Relaxed structures from a DFT study of interstitial C near the interface of SiO2 on the polar faces of 4H-SiC

They can include metastable forms and reference structures, such as a clean host or a free molecule. Learned potentials proposed many of the starting structures, and made any amorphous part.

A periodic cell (C92H8O63Si120, charge -2), relaxed in r2SCAN:
283
Lattice="11.0972 0 0 -0.4268 11.089 0 -0.8096 0.6209 25.9901" pbc="T T T"
C 4.049 4.614 0.499
C 3.163 7.61 0.62
C 10.837 0.1 0.741
C 7.95 1.025 0.731
C 4.922 1.615 0.651
C 1.876 2.369 0.75
C 0.961 5.284 0.718
C 6.146 6.844 0.692
C 8.263 9.006 0.702
C 2.308 10.547 0.749
C 10.003 3.034 0.77
C 7.023 3.874 0.768
C 9.176 6.051 0.804
C 0.174 8.275 0.791
C 5.291 9.801 0.779
Si 3.616 2.881 1.229
Si 2.745 5.837 1.16
Si 6.586 2.16 1.343
Si 5.727 5.113 1.284
Si 7.843 7.304 1.345
Si 4.868 8.07 1.325
Si 1.887 8.805 1.331
Si 7.023 10.305 1.262
Si 1.445 0.647 1.363
Si 0.593 3.564 1.373
Si 8.73 4.301 1.377
Si -0.234 6.572 1.424
Si 9.972 9.489 1.361
Si 4.023 11.027 1.358
Si 9.624 1.351 1.482
C 2.743 5.834 3.118
C 1.459 0.661 3.245
C 6.588 2.144 3.229
C 3.611 2.89 3.156
C 5.721 5.101 3.186
C 7.868 7.307 3.227
C 4.872 8.062 3.209
C 1.898 8.796 3.219
C 9.992 9.514 3.246
C 7.026 10.304 3.185
C 4.027 11.026 3.235
C 9.594 1.381 3.319
C 0.609 3.6 3.252
C 8.728 4.348 3.252
C -0.229 6.563 3.278
Si 3.176 1.17 3.847
Si 5.303 3.379 3.838
Si 2.33 4.117 3.817
Si 4.443 6.331 3.819
Si 1.488 7.064 3.845
Si 6.587 8.562 3.832
Si 6.164 0.423 3.857
Si 0.201 1.889 3.914
Si 8.292 2.626 3.887
Si 10.437 4.837 3.888
Si 7.432 5.585 3.852
Si 9.575 7.797 3.88
Si 3.6 9.298 3.857
Si 0.612 10.019 3.868
Si 8.72 10.747 3.892
C 6.166 0.421 5.747
C 3.179 1.171 5.744
C 5.309 3.38 5.736
C 2.332 4.123 5.728
C 7.438 5.593 5.742
C 4.451 6.338 5.722
C 1.484 7.071 5.739
C 6.589 8.563 5.731
C 3.603 9.301 5.746
C 0.195 1.897 5.786
C 8.293 2.634 5.767
C 10.435 4.848 5.766
C 9.579 7.807 5.76
C 0.617 10.028 5.757
C 8.721 10.76 5.772
Si 1.477 0.668 6.394
Si 9.576 1.403 6.397
Si 6.583 2.144 6.386
Si 3.607 2.892 6.379
Si 0.627 3.627 6.391
Si 8.722 4.362 6.385
Si 5.729 5.107 6.369
Si 2.756 5.843 6.377
Si -0.228 6.577 6.379
Si 7.865 7.324 6.37
Si 4.881 8.066 6.365
Si 1.902 8.798 6.381
Si 10.007 9.534 6.391
Si 7.012 10.281 6.391
Si 4.033 11.027 6.382
C 7.867 7.334 8.245
C 1.479 0.676 8.271
C 9.577 1.413 8.268
C 6.582 2.146 8.267
C 3.61 2.892 8.265
C 0.628 3.633 8.269
C 8.726 4.367 8.257
C 5.731 5.114 8.25
C 2.755 5.85 8.264
C -0.228 6.586 8.254
C 4.883 8.073 8.251
C 1.903 8.804 8.263
C 10.011 9.546 8.264
C 7.012 10.291 8.272
C 4.034 11.029 8.269
Si 7.872 0.93 8.923
Si 4.88 1.662 8.938
Si 1.909 2.406 8.916
Si 10.015 3.135 8.907
Si 7.01 3.873 8.887
Si 4.028 4.614 8.909
Si 1.049 5.357 8.913
Si 9.152 6.101 8.877
Si 6.159 6.843 8.888
Si 3.185 7.575 8.909
Si 0.194 8.311 8.898
Si 8.297 9.061 8.895
Si 5.307 9.795 8.915
Si 2.331 10.531 8.907
Si -0.662 11.277 8.903
C 7.009 3.875 10.748
C 9.148 6.107 10.74
C 7.88 0.94 10.816
C 4.882 1.663 10.847
C 1.913 2.415 10.8
C 10.023 3.14 10.787
C 4.026 4.619 10.797
C 1.051 5.362 10.803
C 6.158 6.853 10.769
C 3.191 7.585 10.805
C 0.194 8.311 10.776
C 8.299 9.076 10.771
C 5.31 9.802 10.81
C 2.332 10.535 10.784
C -0.66 11.288 10.775
Si 1.477 0.687 11.401
Si 8.721 4.373 11.369
Si 5.747 5.113 11.378
Si 2.76 5.86 11.443
Si -0.252 6.579 11.411
Si 7.875 7.342 11.375
Si 1.897 8.817 11.417
Si 10.018 9.563 11.389
Si 7.02 10.305 11.436
Si 9.592 1.432 11.468
Si 6.61 2.176 11.477
Si 3.603 2.908 11.491
Si 0.626 3.635 11.456
Si 4.897 8.082 11.46
Si 4.023 11.016 11.476
C 1.489 0.692 13.244
C 8.714 4.397 13.175
C 5.757 5.123 13.222
C 7.883 7.359 13.228
C 10.025 9.569 13.249
C 0.636 3.637 13.339
C 2.776 5.887 13.334
C -0.258 6.576 13.286
C 1.886 8.825 13.286
C 7.018 10.32 13.316
C 9.617 1.434 13.374
C 6.618 2.181 13.37
C 3.606 2.929 13.44
C 4.913 8.087 13.394
C 4.02 10.995 13.388
Si 7.477 5.621 13.83
Si 9.593 7.834 13.837
Si 5.366 3.435 13.944
Si 10.371 4.839 13.931
Si 4.523 6.331 13.907
Si 1.43 7.106 13.891
Si 0.621 10.072 13.883
Si 8.745 10.793 13.909
Si 6.158 0.461 13.966
Si 3.167 1.16 13.963
Si 0.24 1.905 13.983
Si 2.283 4.203 14.016
Si 6.656 8.584 13.95
Si 3.555 9.244 14.037
Si 8.386 2.763 14.054
H 7.475 5.659 15.304
H 1.284 7.166 15.338
O 4.752 6.198 15.533
O 9.516 7.971 15.463
O 0.67 10.229 15.527
O 8.734 10.544 15.537
O 6.028 0.476 15.573
O 2.972 1.014 15.589
O 0.484 1.681 15.605
O 5.512 3.673 15.569
O 2.088 4.486 15.627
O 6.982 8.601 15.579
C 10.057 4.358 15.672
O 3.329 8.957 15.652
C 9.164 3.364 15.781
Si 8.48 9.043 16.129
Si 1.518 0.575 16.222
Si 5.188 4.96 16.505
Si 6.247 0.786 17.149
Si 2.4 5.144 17.084
O 2.439 6.768 17.091
Si 3.084 8.261 17.122
O 7.353 1.911 17.296
Si 8.824 2.618 17.414
O 3.893 4.609 17.408
O 6.276 5.332 17.633
O 8.772 9.013 17.691
O 1.658 0.427 17.82
O 4.882 1.401 17.803
O 4.547 8.2 17.796
O 6.107 10.396 17.756
O 9.861 1.512 17.953
O 2.091 9.119 18.078
O 1.521 4.595 18.324
O 8.723 3.887 18.444
Si 5.608 9.118 18.6
H 9.348 1.039 18.686
O 9 6.593 18.752
Si 1.488 10.357 18.943
O 6.797 8.118 19.042
Si 8.413 8.085 18.964
Si 4.575 2.232 19.159
O 2.997 2.586 19.232
Si 5.907 5.069 19.23
O 5.478 3.525 19.399
Si 8.731 5.135 19.426
Si 1.87 3.661 19.611
H 4.861 5.966 19.716
O 0.082 10.074 19.683
O 8.199 0.734 19.75
O 4.881 9.642 19.929
O 0.512 2.947 20.123
O 7.254 5.28 20.098
O 2.526 10.697 20.166
O 9.037 8.714 20.304
O 4.942 1.245 20.383
O 9.824 4.872 20.591
Si 4.08 10.812 20.665
O 2.424 4.553 20.887
Si -0.958 9.742 20.884
Si 8.662 0.985 21.205
Si -0.588 3.524 21.182
O 9.401 2.437 21.552
O 9.439 10.991 21.619
O 1.063 6.593 21.763
O -0.127 8.952 22.045
Si 1.601 5.113 22.163
O 4.531 10.639 22.22
O 7.399 0.885 22.31
O 0.341 4.102 22.44
Si 0.23 7.568 22.737
Si 5.644 11.482 23.067
O 9.974 6.772 23.199
O 2.468 5.361 23.525
O 5.214 1.503 23.862
O 1.172 7.84 24.045
O 8.802 4.454 24.102
O 9.746 2.02 24.285
O 4.177 3.672 24.255
O 5.032 5.983 24.292
O 3.939 8.196 24.268
O 6.682 8.199 24.283
O 2.355 10.095 24.324
O 6.123 10.594 24.336
O -0.012 11.229 24.331
O 2.615 1.578 24.373
O 8.698 10.338 24.353
Si 9.585 5.857 24.459
Si 3.656 5.13 24.597
Si 4.084 2.171 24.754
Si 5.307 7.496 24.811
Si 2.435 8.542 24.756
Si 7.302 9.637 24.836
Si 1.486 11.31 24.894
Si 9.611 11.613 24.851
Si 8.782 3.102 25.024
O 7.434 2.12 25.324
O -0.104 5.628 25.283
O 8.563 6.762 25.35
H 0.987 3.007 25.645
H 6.241 4.479 25.663
H -0.655 8.849 25.686
H 4.453 10.435 25.677

A periodic cell (C92H8O63Si120, charge -2), relaxed in r2SCAN:
283
Lattice="11.0972 0 0 -0.4268 11.089 0 -0.8096 0.6209 25.9901" pbc="T T T"
C 4.055 4.641 0.499
C 4.94 1.638 0.629
C 3.161 7.629 0.621
C 7.96 1.05 0.733
C 0.964 5.308 0.725
C 6.151 6.867 0.693
C 8.266 9.04 0.681
C 10.849 0.118 0.753
C 1.883 2.387 0.752
C 10.01 3.058 0.782
C 7.029 3.896 0.776
C 9.176 6.076 0.809
C 0.176 8.294 0.799
C 5.306 9.819 0.767
C 2.317 10.567 0.752
Si 3.627 2.9 1.222
Si 2.747 5.856 1.17
Si 6.595 2.18 1.348
Si 5.732 5.134 1.29
Si 7.846 7.331 1.343
Si 4.871 8.089 1.326
Si 1.89 8.823 1.338
Si 7.032 10.328 1.268
Si 1.455 0.665 1.373
Si 0.601 3.584 1.381
Si 8.734 4.324 1.389
Si -0.233 6.59 1.435
Si 9.975 9.507 1.366
Si 4.036 11.049 1.35
Si 9.633 1.371 1.49
C 2.744 5.843 3.126
C 6.591 2.153 3.234
C 3.616 2.898 3.155
C 5.723 5.112 3.192
C 7.869 7.321 3.228
C 4.873 8.072 3.211
C 1.899 8.805 3.226
C 7.029 10.313 3.19
C 4.033 11.036 3.231
C 1.462 0.669 3.253
C 9.596 1.39 3.327
C 0.612 3.61 3.26
C 8.73 4.357 3.263
C -0.23 6.571 3.288
C 9.991 9.522 3.251
Si 5.305 3.386 3.847
Si 2.333 4.122 3.825
Si 4.444 6.339 3.828
Si 6.587 8.57 3.841
Si 6.167 0.431 3.865
Si 3.18 1.176 3.852
Si 0.203 1.896 3.924
Si 8.294 2.634 3.899
Si 10.438 4.843 3.901
Si 7.433 5.595 3.861
Si 1.487 7.071 3.856
Si 9.574 7.804 3.892
Si 3.601 9.306 3.863
Si 0.611 10.026 3.877
Si 8.722 10.754 3.903
C 5.307 3.376 5.745
C 2.33 4.117 5.737
C 4.449 6.334 5.732
C 1.479 7.066 5.749
C 6.587 8.559 5.74
C 6.165 0.418 5.756
C 3.177 1.166 5.75
C 0.192 1.893 5.797
C 8.291 2.63 5.779
C 10.432 4.844 5.779
C 7.436 5.59 5.753
C 9.576 7.803 5.772
C 3.601 9.298 5.754
C 0.614 10.024 5.766
C 8.719 10.757 5.783
Si 1.474 0.662 6.405
Si 9.573 1.398 6.413
Si 6.581 2.14 6.402
Si 3.605 2.884 6.391
Si 0.624 3.621 6.406
Si 8.719 4.357 6.404
Si 5.727 5.1 6.384
Si 2.752 5.837 6.389
Si -0.233 6.571 6.396
Si 7.862 7.317 6.388
Si 4.878 8.06 6.377
Si 1.898 8.791 6.392
Si 10.004 9.527 6.406
Si 7.01 10.275 6.404
Si 4.031 11.022 6.394
C 1.471 0.659 8.283
C 9.57 1.397 8.285
C 6.579 2.131 8.285
C 3.604 2.872 8.277
C 0.62 3.617 8.284
C 8.72 4.35 8.277
C 5.727 5.094 8.267
C 2.746 5.832 8.273
C -0.237 6.567 8.272
C 7.862 7.315 8.263
C 4.878 8.055 8.26
C 1.895 8.786 8.274
C 10.005 9.528 8.278
C 7.007 10.275 8.283
C 4.028 11.014 8.282
Si 7.866 0.911 8.942
Si 1.9 2.389 8.931
Si 10.008 3.118 8.933
Si 7.008 3.855 8.918
Si 4.019 4.595 8.921
Si 1.04 5.338 8.932
Si 9.143 6.079 8.908
Si 6.154 6.822 8.909
Si 3.179 7.555 8.919
Si 0.185 8.288 8.917
Si 8.29 9.041 8.914
Si 5.303 9.774 8.925
Si 2.323 10.512 8.916
Si -0.671 11.258 8.92
Si 4.879 1.646 8.955
C 7.871 0.91 10.838
C 1.901 2.386 10.817
C 10.008 3.113 10.814
C 7.003 3.844 10.786
C 4.012 4.591 10.799
C 1.036 5.33 10.825
C 9.135 6.071 10.775
C 6.148 6.822 10.785
C 3.181 7.554 10.813
C 0.18 8.274 10.798
C 8.288 9.041 10.784
C 5.303 9.771 10.816
C 2.321 10.504 10.792
C -0.672 11.257 10.796
C 4.88 1.638 10.872
Si 1.467 0.654 11.409
Si 8.699 4.35 11.439
Si 5.74 5.087 11.416
Si -0.272 6.539 11.447
Si 7.857 7.298 11.426
Si 1.887 8.781 11.423
Si 10.002 9.524 11.407
Si 7.013 10.267 11.45
Si 9.583 1.401 11.488
Si 6.607 2.144 11.512
Si 3.594 2.886 11.499
Si 0.609 3.603 11.479
Si 2.748 5.826 11.453
Si 4.89 8.048 11.469
Si 4.016 10.981 11.476
C 8.685 4.338 13.248
C 5.719 5.077 13.229
C 1.48 0.644 13.255
C 2.748 5.846 13.342
C -0.291 6.513 13.336
C 7.862 7.32 13.259
C 1.872 8.777 13.29
C 10.013 9.521 13.269
C 7.004 10.277 13.327
C 9.602 1.387 13.408
C 6.615 2.135 13.435
C 3.587 2.889 13.443
C 0.611 3.591 13.377
C 4.897 8.046 13.397
C 4.007 10.95 13.376
Si 3.167 1.119 13.941
Si 4.506 6.284 13.904
Si 1.407 7.06 13.901
Si 9.553 7.783 13.865
Si 0.61 10.017 13.884
Si 8.73 10.743 13.921
Si 6.139 0.398 13.98
Si 0.235 1.849 13.989
Si 5.345 3.411 13.957
Si 2.269 4.164 14.028
Si 10.317 4.76 14.003
Si 6.645 8.531 13.962
Si 3.546 9.198 14.031
Si 8.372 2.708 14.11
Si 7.424 5.581 14.115
H 1.276 7.141 15.349
O 4.672 6.176 15.539
O 9.502 7.947 15.496
O 0.69 10.167 15.532
O 3.007 0.961 15.571
O 0.513 1.614 15.626
O 5.453 3.603 15.588
O 2.055 4.443 15.649
O 6.944 8.599 15.6
O 8.726 10.513 15.554
O 5.534 11.412 15.588
O 3.324 8.928 15.654
C 9.91 4.158 15.756
C 9.012 3.145 15.902
Si 8.446 9.012 16.135
Si 1.581 0.499 16.206
Si 5.266 4.962 16.464
H -0.647 4.509 16.635
H -0.576 1.595 17.029
Si 6.112 0.696 17.147
Si 2.464 5.113 17.079
O 2.404 6.733 17.092
Si 3.071 8.211 17.105
O 7.258 1.763 17.311
O 3.955 4.609 17.405
O 6.311 5.313 17.645
O 4.748 1.381 17.736
O 8.693 8.996 17.707
Si 8.691 2.349 17.843
O 4.522 8.106 17.797
O 1.262 11.483 17.81
O 10.047 1.441 17.855
O 5.982 10.364 17.884
O 2.106 9.086 18.075
O 1.549 4.566 18.305
O 8.812 3.882 18.455
O 8.959 6.551 18.723
Si 5.527 9.022 18.653
Si 8.357 8.027 18.95
Si 1.481 10.311 18.93
Si 4.545 2.197 19.122
O 6.746 8.059 19.083
Si 5.896 5.012 19.217
O 2.994 2.607 19.337
O 5.496 3.454 19.362
Si 8.714 5.112 19.448
O 8.257 1.643 19.541
O 0.062 9.993 19.62
Si 1.884 3.721 19.653
H 4.843 5.888 19.727
O 4.783 9.493 20
O 7.234 5.218 20.112
O 0.521 3.037 20.192
O 2.479 10.669 20.181
O 4.971 1.14 20.268
O 8.997 8.651 20.285
O 9.808 4.944 20.634
Si 4.041 10.754 20.658
Si 10.052 9.765 20.776
O 2.413 4.698 20.877
Si 8.643 1.286 21.021
O 9.24 11.086 21.205
Si -0.552 3.645 21.259
O 9.486 2.531 21.705
O 1.037 6.753 21.758
O 7.332 0.982 22.037
O -0.282 9.087 22.062
Si 1.617 5.285 22.163
O 4.516 10.686 22.213
O 0.377 4.262 22.484
Si 0.159 7.7 22.733
Si 5.664 11.579 22.962
O 9.946 6.84 23.206
O 2.508 5.536 23.508
O 5.252 1.608 23.781
O 1.106 7.967 24.039
O 8.824 4.484 24.107
O 4.098 3.717 24.217
O 6.218 10.717 24.219
O 9.768 2.051 24.318
O 5.072 6 24.308
O 3.915 8.178 24.265
O 6.651 8.278 24.276
O 2.398 10.129 24.34
O 8.738 10.369 24.336
O 0.012 11.267 24.327
O 2.647 1.587 24.356
Si 9.585 5.903 24.462
Si 3.662 5.192 24.593
Si 4.106 2.211 24.718
Si 5.307 7.525 24.814
Si 2.421 8.57 24.757
Si 7.312 9.706 24.805
Si 1.51 11.335 24.898
Si 9.637 11.641 24.87
Si 8.796 3.138 25.038
O 7.442 2.159 25.326
O -0.101 5.685 25.283
O 8.538 6.782 25.352
H 0.988 3.019 25.647
H 6.25 4.503 25.671
H -0.653 8.864 25.694
H 4.472 10.454 25.663

A periodic cell (C92H8O63Si120, charge +1, net moment 1 μB), relaxed in r2SCAN:
283
Lattice="11.0972 0 0 -0.4268 11.089 0 -0.8096 0.6209 25.9901" pbc="T T T"
C 4.071 4.631 0.496
C 4.961 1.627 0.625
C 3.18 7.621 0.627
C 7.973 1.039 0.74
C 0.978 5.299 0.726
C 6.167 6.858 0.694
C 8.281 9.034 0.68
C 2.334 10.56 0.747
C 10.865 0.113 0.752
C 1.9 2.379 0.75
C 10.024 3.049 0.78
C 7.044 3.888 0.778
C 9.189 6.067 0.817
C 0.192 8.287 0.799
C 5.322 9.81 0.764
Si 3.644 2.89 1.216
Si 2.762 5.847 1.167
Si 6.611 2.173 1.349
Si 5.748 5.126 1.29
Si 7.86 7.324 1.343
Si 4.889 8.08 1.326
Si 1.906 8.817 1.336
Si 7.046 10.32 1.268
Si 4.052 11.04 1.346
Si 1.473 0.658 1.369
Si 0.616 3.574 1.378
Si 8.747 4.316 1.392
Si -0.218 6.583 1.434
Si 9.991 9.5 1.364
Si 9.647 1.363 1.491
C 2.757 5.837 3.127
C 6.603 2.148 3.239
C 3.631 2.891 3.155
C 5.736 5.107 3.195
C 7.882 7.316 3.231
C 4.887 8.067 3.215
C 1.912 8.8 3.228
C 7.042 10.307 3.193
C 4.047 11.03 3.231
C 1.476 0.664 3.254
C 9.61 1.385 3.33
C 0.625 3.603 3.261
C 8.743 4.351 3.267
C -0.217 6.566 3.29
C 10.005 9.517 3.253
Si 3.194 1.172 3.845
Si 5.318 3.382 3.841
Si 2.347 4.117 3.818
Si 4.456 6.334 3.822
Si 1.501 7.066 3.849
Si 6.6 8.565 3.837
Si 6.179 0.426 3.859
Si 0.218 1.89 3.919
Si 8.306 2.628 3.894
Si 10.451 4.838 3.895
Si 7.445 5.59 3.855
Si 9.587 7.8 3.886
Si 3.614 9.302 3.857
Si 0.625 10.021 3.871
Si 8.734 10.749 3.897
C 5.317 3.374 5.749
C 2.342 4.114 5.74
C 4.46 6.333 5.735
C 6.598 8.556 5.744
C 6.176 0.415 5.76
C 3.189 1.164 5.753
C 0.204 1.89 5.799
C 8.302 2.627 5.783
C 10.444 4.841 5.781
C 7.447 5.588 5.756
C 1.492 7.065 5.753
C 9.587 7.8 5.774
C 3.612 9.297 5.757
C 0.625 10.022 5.769
C 8.73 10.754 5.786
Si 1.487 0.66 6.395
Si 9.584 1.395 6.4
Si 6.59 2.137 6.39
Si 3.616 2.883 6.381
Si 0.637 3.619 6.394
Si 8.73 4.355 6.389
Si 5.738 5.099 6.373
Si 2.764 5.835 6.378
Si -0.221 6.57 6.383
Si 7.873 7.316 6.376
Si 4.889 8.059 6.368
Si 1.91 8.791 6.383
Si 10.015 9.526 6.395
Si 7.019 10.273 6.394
Si 4.041 11.02 6.386
C 1.482 0.66 8.289
C 9.58 1.396 8.288
C 6.587 2.132 8.288
C 3.614 2.874 8.285
C 0.631 3.617 8.288
C 8.729 4.351 8.278
C 5.736 5.096 8.271
C 2.757 5.833 8.279
C -0.227 6.569 8.274
C 7.871 7.317 8.267
C 4.887 8.057 8.266
C 1.905 8.788 8.28
C 10.013 9.528 8.283
C 7.015 10.274 8.289
C 4.037 11.015 8.29
Si 7.872 0.909 8.923
Si 4.886 1.646 8.943
Si 1.911 2.388 8.919
Si 10.017 3.119 8.907
Si 7.016 3.856 8.896
Si 4.029 4.597 8.911
Si 1.051 5.34 8.915
Si 9.155 6.082 8.887
Si 6.161 6.826 8.893
Si 3.188 7.558 8.909
Si 0.195 8.291 8.902
Si 8.298 9.043 8.901
Si 5.309 9.777 8.919
Si 2.333 10.514 8.91
Si -0.659 11.257 8.903
C 7.874 0.91 10.836
C 1.911 2.389 10.827
C 10.017 3.112 10.811
C 7.011 3.849 10.784
C 4.022 4.596 10.814
C 1.047 5.335 10.827
C 9.144 6.076 10.774
C 6.155 6.828 10.789
C 3.188 7.559 10.819
C 0.188 8.28 10.798
C 8.293 9.047 10.794
C 5.305 9.777 10.83
C 2.328 10.513 10.806
C -0.661 11.257 10.796
C 4.886 1.643 10.884
Si 1.474 0.658 11.399
Si 9.587 1.391 11.442
Si 0.622 3.609 11.446
Si 8.714 4.349 11.38
Si 5.74 5.093 11.384
Si 2.757 5.837 11.445
Si -0.257 6.551 11.421
Si 7.865 7.313 11.388
Si 1.894 8.787 11.413
Si 10.01 9.526 11.394
Si 7.011 10.272 11.445
Si 6.61 2.146 11.482
Si 3.603 2.89 11.495
Si 4.891 8.055 11.462
Si 4.021 10.989 11.481
C 8.703 4.34 13.233
C 5.735 5.089 13.239
C 1.476 0.655 13.277
C -0.278 6.529 13.328
C 7.87 7.327 13.261
C 1.876 8.788 13.29
C 10.014 9.523 13.271
C 7.002 10.283 13.345
C 9.601 1.375 13.388
C 6.625 2.145 13.431
C 0.612 3.601 13.371
C 2.761 5.855 13.353
C 4.898 8.054 13.411
C 4.007 10.969 13.413
C 3.597 2.905 13.473
Si 7.445 5.592 13.846
Si 0.222 1.858 13.904
Si 10.349 4.805 13.948
Si 4.505 6.303 13.921
Si 1.422 7.076 13.903
Si 9.574 7.794 13.868
Si 0.61 10.012 13.877
Si 8.729 10.726 13.924
Si 6.143 0.413 13.995
Si 3.162 1.137 13.96
Si 8.373 2.677 14.012
Si 5.357 3.415 13.973
Si 2.273 4.181 14.027
Si 6.631 8.546 13.971
Si 3.544 9.211 14.035
H 1.268 7.158 15.349
O 9.494 7.927 15.503
O 0.665 10.158 15.537
O 6.015 0.455 15.618
O 2.919 1.018 15.598
O 5.542 3.646 15.601
O 1.978 4.468 15.639
O 4.725 6.162 15.553
O 6.949 8.584 15.608
O 8.74 10.506 15.568
O 0.406 1.584 15.686
C 9.179 3.141 15.744
C 9.996 4.215 15.7
O 3.304 8.957 15.659
Si 8.448 9 16.149
Si 1.569 0.438 16.255
H -0.418 1.767 16.296
Si 5.17 4.931 16.522
H -0.466 4.389 16.563
O 9.411 2.226 16.837
Si 2.381 5.129 17.076
O 2.407 6.745 17.09
Si 3.058 8.232 17.107
Si 5.983 0.75 17.192
O 3.849 4.541 17.383
O 7.031 1.918 17.547
O 4.587 1.387 17.73
O 6.209 5.307 17.693
O 8.691 8.991 17.724
O 4.517 8.136 17.773
O 5.933 10.432 17.906
O 1.131 11.473 17.851
O 2.091 9.117 18.066
Si 8.422 2.333 18.202
O 1.448 4.592 18.285
O 8.598 3.874 18.595
Si 5.479 9.066 18.662
O 8.841 6.541 18.77
Si 8.312 8.054 18.987
Si 1.433 10.287 18.971
Si 4.399 2.205 19.134
O 6.707 8.127 19.099
O 2.84 2.582 19.301
Si 5.747 5.036 19.268
O 5.351 3.471 19.385
O 8.628 1.367 19.484
Si 1.773 3.735 19.639
Si 8.558 5.165 19.576
O 0.004 9.951 19.621
H 4.676 5.921 19.713
O 4.69 9.513 19.979
O 0.364 3.092 20.123
O 4.885 1.148 20.249
O 7.066 5.259 20.189
O 2.404 10.678 20.217
O 8.958 8.654 20.325
O 9.668 4.961 20.721
Si 3.974 10.762 20.683
Si 10.075 9.69 20.849
O 2.362 4.65 20.859
Si 8.723 1.174 21.124
Si -0.624 3.674 21.292
O 9.323 11.032 21.342
O 9.404 2.536 21.675
O 1.035 6.698 21.761
O 7.309 0.917 21.919
O -0.228 9.021 22.081
Si 1.616 5.241 22.183
O 4.498 10.685 22.208
O 0.355 4.222 22.48
Si 0.189 7.634 22.777
Si 5.663 11.555 22.954
O 9.954 6.804 23.212
O 2.519 5.472 23.502
O 5.29 1.612 23.749
O 8.833 4.46 24.095
O 1.145 7.902 24.058
O 4.142 3.703 24.215
O 6.269 10.709 24.174
O 2.691 1.562 24.338
O 9.749 2.026 24.292
O 5.08 5.996 24.297
O 3.937 8.18 24.265
O 6.667 8.271 24.272
O 2.384 10.102 24.321
O 8.769 10.347 24.334
O 0.03 11.285 24.315
Si 9.582 5.878 24.479
Si 3.687 5.171 24.599
Si 4.141 2.198 24.715
Si 5.325 7.516 24.816
Si 2.445 8.554 24.77
Si 7.34 9.687 24.805
Si 1.528 11.326 24.892
Si 9.655 11.631 24.874
Si 8.8 3.12 25.042
O 7.446 2.146 25.331
O -0.097 5.668 25.286
O 8.534 6.759 25.355
H 1.004 3.011 25.644
H 6.267 4.496 25.673
H -0.639 8.857 25.694
H 4.487 10.44 25.659
